Relaxed structures: amorphous Hf72Mg13Si9Al6 oxide

A learned potential made each cell by melting and quenching, and DFT then relaxed it at 0 K.

A cell of the glass, with its volume free (Al2Hf25Mg5O64Si3), relaxed in r2SCAN+rVV10:
99
Lattice="10.5625 0 0 0 10.5625 0 0 0 10.5625" pbc="T T T"
Hf 5.99 5.917 0.136
Mg 10.271 10.539 0.234
O 1.262 4.814 0.428
Hf 8.205 3.078 0.601
Hf 1.49 6.694 0.738
O 3.087 8.217 0.713
O 4.049 5.429 0.757
Hf 3.076 1.312 1.001
O 7.882 5.251 1.031
O 9.243 1.376 1.117
O 6.801 10.115 1.424
O 10.022 6.789 1.664
O 5.61 7.174 1.695
Mg 7.256 8.254 1.699
O 9.232 9.379 1.85
O 1.087 8.732 1.91
Si 2.704 8.852 2.167
O 1.969 2.438 2.26
O 7.156 2.385 2.252
O 9.408 3.882 2.446
O 3.107 10.365 2.448
O 4.562 1.797 2.467
Si 10.159 8.234 2.479
Hf 8.142 0.591 2.636
O 2.01 6.23 2.729
O 6.09 5.003 2.911
Hf 4.293 6.184 2.869
Hf 8.055 5.342 3.107
O 3.743 4.211 3.299
O 7.82 7.317 3.348
O 3.416 8.096 3.382
Hf 5.624 3.156 3.515
Si 2.51 3.179 3.597
Hf 4.425 0.407 4.045
O 10.452 7.964 4.026
O 9.59 1.337 4.102
O 5.491 9.234 4.207
Hf 9.877 3.244 4.26
O 1.252 4.017 4.301
O 8.088 9.888 4.265
Hf 0.904 6.286 4.428
O 6.094 1.416 4.64
O 7.782 3.661 4.594
O 9.544 5.459 4.618
O 3.153 2.134 4.701
O 4.885 6.534 4.856
Hf 7.139 8.342 5.03
Hf 3.98 8.236 5.5
O 5.32 3.741 5.57
O 2.139 7.341 5.551
Mg 9.306 10.553 5.659
O 3.669 10.238 5.751
O 7.125 6.397 5.992
Hf 6.978 2.543 6.242
O 3.174 4.988 6.387
O 9.767 3.555 6.474
Mg 3.46 2.985 6.558
Hf 8.725 5.422 6.606
O 0.105 6.439 6.712
O 5.834 8.697 6.717
O 8.45 8.656 6.698
Hf 5.273 5.407 6.786
O 8.227 1.113 6.929
O 0.205 10.077 6.876
O 7.192 4.212 7.348
Mg 5.128 10.47 7.3
O 5.414 1.82 7.422
Hf 2.068 6.271 7.393
O 3.911 7.308 7.405
O 1.82 2.074 7.514
Hf 10.186 8.345 7.866
Hf 1.563 0.231 8.239
Hf 0.1 3.111 8.183
O 1.644 8.568 8.212
O 8.699 6.662 8.288
O 4.454 4.143 8.396
O 1.449 4.551 8.379
Hf 7.049 8.069 8.368
O 3.54 10.245 8.428
Al 8.431 0.607 8.642
O 5.98 6.319 8.663
O 6.874 10.147 8.784
O 10.2 1.329 8.946
Hf 3.525 8.387 9.185
O 9.311 9.591 9.212
Hf 5.414 2.496 9.36
O 2.658 6.524 9.431
O 7.49 1.874 9.61
O 9.395 4.121 9.608
O 0.171 7.289 9.807
O 5.402 8.563 9.823
Hf 2.909 4.505 9.884
O 3.395 2.635 10.125
Hf 9.207 6.103 10.228
O 1.672 0.283 10.397
O 7.624 7.426 10.419
Al 6.072 10.136 10.405
O 4.902 0.835 10.49
O 6.236 3.865 10.552

A cell of the glass, with its volume free (Al2Hf25Mg4O63Si3), relaxed in r2SCAN+rVV10:
97
Lattice="10.6253 0 0 0 10.6253 0 0 0 10.6253" pbc="T T T"
Mg 7.552 9.889 0.071
Hf 9.072 7.273 0.221
O 6.783 0.93 0.525
O 8.463 5.364 0.485
O 0.523 6.828 0.579
O 4.024 0.267 1.07
O 7.586 8.314 1.158
O 4.792 8.19 1.28
Si 1.12 1.417 1.424
Si 3.992 1.868 1.444
O 4.092 4.742 1.431
O 7.693 3.255 1.455
Hf 2.982 9.112 1.601
O 1.103 10.361 1.579
Al 6.85 1.779 1.996
O 2.481 2.191 1.959
O 6.603 5.927 2.383
O 9.399 6.86 2.434
O 5.145 2.259 2.514
O 2.749 7.229 2.474
Hf 0.863 6.292 2.586
Hf 6.326 7.828 2.636
O 0.188 1.738 2.716
O 10.4 4.487 2.744
Hf 8.393 4.919 2.692
Hf 3.993 5.612 3.135
O 2.171 4.837 3.335
O 0.644 8.327 3.435
O 7.012 0.899 3.493
O 2.815 10.058 3.479
Hf 0.653 10.435 3.764
O 7.62 8.499 3.941
O 7.345 3.701 4.004
Hf 1.005 3.293 4.144
Hf 9.442 7.837 4.291
O 9.384 10.056 4.259
O 5.515 6.879 4.356
O 4.846 4.344 4.465
Hf 5.891 2.376 4.615
O 8.437 5.941 4.605
O 5.441 9.543 4.689
O 0.464 6.318 4.823
Al 3.885 10.326 4.83
O 0.989 1.36 5.08
Hf 7.52 10.191 5.179
O 10.185 3.709 5.348
Hf 6.609 5.223 5.276
O 4.212 1.333 5.361
O 3.315 6.677 5.484
O 2.481 3.547 5.658
Hf 1.665 7.753 5.701
O 0.829 9.595 5.677
O 7.275 1.435 5.855
Hf 5.068 7.951 6.141
O 3.303 9.243 6.127
Mg 3.851 4.961 6.316
Hf 9.849 5.353 6.315
O 5.959 3.451 6.396
O 9.559 7.514 6.376
O 6.957 8.652 6.634
Hf 0.067 0.625 6.816
O 5.608 6.068 6.849
O 8.022 4.812 6.947
O 8.918 10.223 6.905
Hf 3.265 2.282 6.99
Hf 7.582 2.64 7.473
O 1.478 1.936 7.717
O 1.697 7.533 7.673
O 9.566 2.172 7.756
O 0.366 4.876 7.931
Hf 8.646 8.465 7.934
O 3.785 3.847 8.072
O 4.418 8.151 8.118
O 3.716 0.529 8.284
Hf 2.743 9.361 8.262
O 0.84 10.111 8.254
O 6.481 1.358 8.405
Mg 6.839 5.537 8.414
Hf 0.454 3.087 9.03
O 9.901 7.044 8.972
O 7.343 7.366 9.16
O 7.331 3.754 9.276
Hf 1.213 6.294 9.317
Hf 5.233 0.745 9.707
O 5.54 5.622 9.825
O 3.192 6.544 9.847
O 5.857 9.517 9.773
Hf 5.178 7.58 9.881
O 9.251 9.322 9.928
O 1.736 4.384 10.006
Hf 3.853 4.58 10.098
O 2.399 9.118 10.248
Mg 0.478 10.111 10.165
O 9.637 3.194 10.343
O 0.909 1.508 10.463
O 4.316 2.498 10.589
Si 8.211 3.82 10.612

A cell of the glass, with its volume free (Al2Hf25Mg5O64Si3), relaxed in r2SCAN+rVV10:
99
Lattice="10.6422 0 0 0 10.6422 0 0 0 10.6422" pbc="T T T"
O 0.646 2.128 0.086
O 2.063 4.944 0.099
Hf 6.275 1.261 0.261
Hf 3.607 3.712 0.344
O 1.145 8.069 0.333
O 10.16 5.477 0.394
Hf 3.32 8.524 0.436
Mg 5.612 5.967 0.605
O 5.228 7.903 0.629
O 9.153 8.228 0.569
Si 10.532 9.003 0.613
Hf 7.051 8.916 0.896
Hf 1.522 0.661 1.107
O 8.819 2.244 1.248
Mg 1.171 6.313 1.286
O 5.56 10.333 1.256
O 7.432 6.852 1.662
O 2.99 2.06 1.761
O 4.794 4.573 1.791
O 0.15 9.79 2.013
O 3.113 9.992 2.034
O 6.018 2.007 2.129
O 2.911 7.413 2.113
Si 9.173 3.159 2.552
O 7.958 4.301 2.711
O 7.947 9.772 2.658
Hf 4.548 0.675 2.842
O 0.017 3.811 2.803
O 0.815 1.259 2.945
O 10.604 6.554 2.89
Hf 5.969 3.709 3.174
Hf 8.643 6.53 3.336
Hf 9.846 0.086 3.606
Hf 2.119 2.74 3.578
Hf 3.497 8.583 3.648
O 9.112 2.073 3.794
O 5.437 9.569 3.782
O 2.082 4.701 3.884
O 4.229 2.572 3.979
Al 0.357 5.201 3.986
O 9.218 8.36 4.301
O 3.371 0.04 4.362
O 6.96 7.139 4.526
Hf 7.277 9.301 4.556
O 9.293 5.252 4.745
O 4.338 7.038 4.681
O 6.717 2.659 4.767
O 5.507 4.825 4.89
O 2.118 8.5 5.024
O 8.372 0.208 5.135
O 0.309 10.232 5.22
O 1.831 1.966 5.346
Si 5.686 6.385 5.27
Mg 2.806 5.786 5.399
O 0.775 6.109 5.575
Hf 0.179 8.108 5.625
Hf 8.407 2.246 5.752
Hf 2.264 10.64 5.977
Hf 5.12 2.963 6.18
O 10.42 3.204 6.266
O 3.214 4.181 6.592
O 3.872 1.545 6.837
O 8.098 4.018 6.76
O 9.338 7.275 6.765
O 7.116 9.202 6.774
O 6.777 1.553 6.891
Hf 9.861 5.115 6.851
O 5.975 6.525 6.85
Hf 1.654 2.939 7.143
O 3.068 6.72 7.062
O 0.987 8.738 7.426
O 3.421 9.757 7.465
Hf 7.527 7.422 7.64
O 1.532 0.973 7.782
O 5.629 3.809 7.834
Al 2.683 8.221 7.827
Hf 7.208 0.116 8.128
O 9.196 0.557 8.131
O 0.951 4.818 8.078
Mg 0.243 10.27 8.314
Hf 2.999 5.379 8.544
O 8.58 5.762 8.506
Hf 7.401 3.929 8.69
Hf 3.626 0.939 8.777
O 2.706 3.058 8.989
O 5.478 0.102 9.12
O 9.502 3.301 9.085
O 7.383 2.061 9.425
O 3.03 7.449 9.38
O 7.33 7.931 9.525
O 4.486 5.11 9.844
Hf 9.396 1.562 10.036
Mg 0.446 4.07 10.012
O 2.73 10.415 10.217
O 4.602 2.102 10.264
O 10.621 10.328 10.271
O 7.793 10.523 10.413
O 7.112 4.902 10.452
Hf 8.544 6.305 10.519

A cell of the glass, with its volume free (Al2Hf25Mg4O65Si4), relaxed in r2SCAN+rVV10:
100
Lattice="10.6574 0 0 0 10.6574 0 0 0 10.6574" pbc="T T T"
O 3.493 9.166 0.01
Hf 6.722 8.664 0.092
Hf 7.771 3.737 0.224
Hf 0.002 1.114 0.41
O 10.057 7.045 0.649
O 8.734 1.965 0.786
Hf 1.187 4.196 0.911
O 6.217 2.408 1.054
Hf 4.326 5.509 1.057
O 2.615 7.01 1.086
O 5.687 7.367 1.158
Hf 3.675 0.094 1.502
O 1.723 0.473 1.692
Hf 7.686 0.523 1.692
O 5.791 10.125 1.655
O 0.459 2.567 1.82
Hf 9.971 8.622 1.802
O 7.954 4.792 1.904
O 7.944 9.025 1.855
O 9.745 0.153 2.167
O 2.763 4.578 2.202
Si 5.592 2.499 2.554
O 0.315 5.024 2.551
O 4.258 1.644 2.666
Al 2.515 7.783 2.701
O 3.703 9.05 2.784
O 5.359 4.092 2.921
O 0.963 8.666 3.013
O 4.496 6.481 3.057
Hf 5.665 8.553 3.081
Hf 9.131 5.286 3.346
O 9.521 7.26 3.331
Hf 0.652 1.3 3.417
O 6.893 1.811 3.363
Al 1.767 4.786 3.745
O 2.09 6.599 3.883
Si 4.614 5.162 3.955
O 9.358 3.445 4.274
O 6.747 7.455 4.349
O 1.224 3.072 4.401
O 5.754 10 4.508
O 9.581 0.933 4.624
O 1.733 0.31 4.707
O 3.379 4.461 4.721
Hf 0.441 7.503 4.713
Hf 8.007 2.267 5.09
O 0.329 5.498 5.143
O 8.089 5.355 5.237
O 5.503 5.401 5.307
Si 6.867 6.366 5.5
O 9.393 8.238 5.749
O 3.853 1.87 5.761
Hf 0.007 3.702 5.945
Hf 5.394 0.541 6.024
O 6.25 2.769 6.045
Hf 9.309 10.144 6.021
O 7.608 0.584 6.31
O 1.447 7.813 6.413
Hf 4.38 3.744 6.482
Hf 2.208 0.771 6.557
O 3.835 10.167 6.816
O 8.973 2.878 6.892
O 0.362 10.47 6.873
O 6.869 6.922 7.038
O 1.242 2.553 7.224
O 2.803 4.973 7.336
Mg 7.305 3.796 7.624
Mg 8.491 7.812 7.61
O 10.614 4.826 7.746
Hf 1.387 6.382 7.739
O 5.575 4.736 7.822
O 8.863 9.669 8.004
O 5.835 0.373 8.065
O 3.963 2.656 8.209
O 10.291 7.444 8.374
Hf 7.796 0.735 8.616
O 2.117 10.605 8.618
Mg 10.202 2.971 8.683
Hf 0.416 9.461 8.684
Hf 2.378 3.632 8.855
Hf 4.167 10.164 8.897
Hf 6.08 6.237 8.982
O 7.934 5.039 9.061
O 2.007 7.922 9.061
O 5.511 8.527 9.125
O 9.785 1.12 9.156
O 7.096 2.554 9.172
O 7.838 7.393 9.64
Hf 9.668 6.022 9.717
O 1.296 5.403 9.764
O 4.082 6.499 9.824
Mg 5.065 2.663 9.945
O 1.096 2.608 10.019
Si 3.021 7.664 10.302
O 4.253 0.888 10.366
O 7.459 10.561 10.382
O 9.784 4.153 10.515
O 3.401 3.934 10.582
O 5.915 4.831 10.607
O 0.012 9.685 10.634

A cell of the glass, with its volume free (Al2Hf26Mg5O66Si3), relaxed in r2SCAN+rVV10:
102
Lattice="10.645 0 0 0 10.645 0 0 0 10.645" pbc="T T T"
Hf 8.922 10.144 0.042
O 10.433 6.152 0.126
O 7.779 7.259 0.242
O 2.847 0.882 0.265
O 8.562 1.509 0.352
O 2.496 5.729 0.379
Hf 1.426 7.427 0.368
O 5.481 8.538 0.428
O 3.62 3.411 0.829
O 1.133 2.738 0.891
O 2.433 9.198 0.909
Hf 4.412 10.227 0.852
O 9.518 3.847 1.038
O 5.257 5.347 0.983
O 0.167 0.21 1.085
Si 2.615 2.201 1.203
O 6.82 3.241 1.278
Mg 6.819 1.308 1.576
Al 6.862 8.126 1.634
O 7.469 9.877 1.613
Hf 10.004 2.022 1.841
Mg 9.378 6.529 1.876
O 4.879 1.139 2.096
Hf 3.543 5.231 2.123
Al 6.276 4.537 2.29
O 0.686 7.537 2.286
Mg 1.091 9.508 2.389
O 8.479 1.195 2.812
O 2.516 1.866 2.836
O 4.618 9.549 2.767
O 8.297 7.958 2.866
O 5.88 7.437 2.997
O 7.624 5.333 3.103
O 3.028 6.861 3.237
O 1.988 4.577 3.255
O 4.902 4.463 3.415
O 9.985 5.755 3.574
Hf 8.385 9.993 3.599
O 10.42 2.801 3.749
O 10.35 10.136 3.66
Hf 3.889 0.549 3.807
O 2.412 9.606 3.904
Hf 1.1 6.465 4.107
Hf 4.283 8.113 4.098
O 7.285 3.089 4.378
Hf 1.612 3.08 4.55
Hf 9.039 4.195 4.533
Hf 7.336 6.923 4.478
O 7.113 0.36 4.795
O 4.997 1.878 4.858
O 2.338 1.141 5.187
Si 6.631 1.831 5.151
Mg 4.831 3.83 5.237
O 0.637 8.072 5.338
Hf 0.926 10.16 5.281
O 5.497 7.104 5.438
O 8.117 8.636 5.35
O 4.601 9.722 5.43
O 0.695 4.876 5.472
O 8.08 5.528 5.791
O 3.051 3.582 6.058
O 2.784 6.818 6.232
O 9.131 3.291 6.425
O 9.834 0.215 6.455
O 0.954 2.572 6.567
O 6.551 2.34 6.714
O 5.652 4.799 6.714
O 1.935 9.829 6.957
Si 5.12 9.787 6.959
Hf 2.817 1.666 7.22
Hf 4.546 6.367 7.172
Hf 8.484 9.412 7.19
Hf 7.543 4.173 7.348
Hf 1.384 7.937 7.318
O 6.594 10.385 7.29
Hf 1.411 4.547 7.369
O 4.307 0.351 7.696
Hf 10.13 1.895 7.833
O 4.968 8.393 7.811
O 10.093 8.42 7.84
O 7.753 7.406 7.951
O 0.47 6.192 8.093
O 3.144 5.156 8.323
O 1.546 1.21 8.62
Hf 5.86 1.583 8.567
O 8.21 2.326 8.598
O 4.053 2.644 8.592
O 0.344 3.596 8.811
O 8.472 5.024 9.001
O 5.339 6.169 9.072
Hf 9.426 6.898 9.122
O 10.036 0.285 9.165
O 1.923 8.464 9.232
O 6.224 3.579 9.253
O 7.766 9.496 9.254
Hf 6.407 7.833 9.41
Hf 4.424 4.437 9.785
Hf 1.253 10.362 9.951
O 5.742 0.644 10.299
Hf 8.062 3.42 10.362
O 10.33 8.652 10.505
Mg 0.561 4.357 10.641

A cell of the glass, with its volume free (Al2Hf26Mg5O66Si3), relaxed in r2SCAN+rVV10:
102
Lattice="10.6998 0 0 0 10.6998 0 0 0 10.6998" pbc="T T T"
Hf 1.679 2.591 0.062
O 0.228 6.122 0.073
Hf 3.894 7.732 0.266
O 2.172 8.797 0.733
Hf 9.457 5.006 0.836
O 7.998 9.396 0.826
O 1.938 0.769 0.934
O 10.015 0.484 1.023
O 10.542 3.247 0.963
O 5.507 3.283 1.055
O 8.396 6.81 1.222
O 10.508 8.574 1.246
O 8.007 1.997 1.276
Mg 6.113 9.667 1.301
Si 8.959 8.324 1.509
O 2.643 3.459 1.698
Hf 4.172 4.835 1.694
Mg 1.137 7.112 1.662
O 3.049 6.546 1.92
O 4.382 8.968 1.922
Al 6.896 3.065 2.104
O 7.792 4.587 2.178
Mg 2.943 10.334 2.188
Hf 9.774 1.879 2.383
O 5.491 6.373 2.368
O 10.69 5.627 2.632
O 4.14 1.178 2.689
Hf 7.349 6.429 3.09
O 8.656 8.238 3.125
O 6.696 10.308 3.076
O 0.752 2.162 3.465
O 4.444 3.915 3.475
Hf 4.315 7.732 3.549
Hf 2.772 2.481 3.558
O 6.815 2.462 3.754
O 9.351 0.42 3.951
O 9.482 3.534 3.962
Si 10.185 5.029 4.027
O 1.99 0.277 4.147
Hf 5.475 0.79 4.129
O 2.351 7.952 4.137
O 6.439 7.875 4.37
O 8.8 5.826 4.488
Hf 7.966 9.591 4.495
O 4.378 9.671 4.479
O 6.357 5.249 4.721
O 2.495 4.059 4.957
Hf 0.242 0.818 5.151
Hf 7.711 3.82 5.172
O 4.223 6.389 5.163
O 4.056 1.896 5.299
O 0.367 5.367 5.374
Hf 4.574 4.258 5.486
Hf 2.606 9.548 5.46
O 6.874 0.216 5.622
Mg 2.245 6.533 5.567
O 0.497 9.635 5.909
O 8.569 8.436 6.137
O 6.152 3.025 6.299
Mg 9.374 6.539 6.285
Hf 6.124 7.004 6.265
O 0.874 2.325 6.388
Al 1.426 4.068 6.435
O 8.669 2.764 6.554
O 7.825 5.393 6.822
O 9.592 0.555 6.924
O 2.59 8.045 6.861
O 5.349 8.666 6.899
O 2.778 0.041 7.068
Hf 7.373 1.287 7.237
O 3.354 3.531 7.256
O 2.11 5.544 7.296
O 5.122 5.558 7.327
Hf 3.807 1.601 7.37
Hf 9.922 9.288 7.6
O 0.044 4.231 7.844
O 10.327 7.235 7.838
Hf 10.146 2.324 7.987
O 5.538 1.061 8.176
O 6.838 7.225 8.385
Si 2.566 8.462 8.403
O 7.622 10.175 8.358
Hf 7.022 5.248 8.626
Hf 3.666 5.011 8.699
Hf 5.986 9.065 8.739
O 1.211 9.274 8.764
Hf 0.685 5.86 8.858
O 8.346 1.939 9.023
O 5.65 3.792 9.064
O 3.872 9.068 9.162
O 2.536 6.991 9.256
O 0.588 1.524 9.41
O 9.737 9.921 9.526
O 3.466 2.013 9.582
O 2.038 4.326 9.71
O 8.574 4.853 9.772
Hf 5.344 2.11 10.1
Hf 8.347 0.427 10.44
O 4.464 5.72 10.483
O 6.243 0.391 10.62
O 5.765 8.283 10.589
Hf 0.754 10.062 10.688
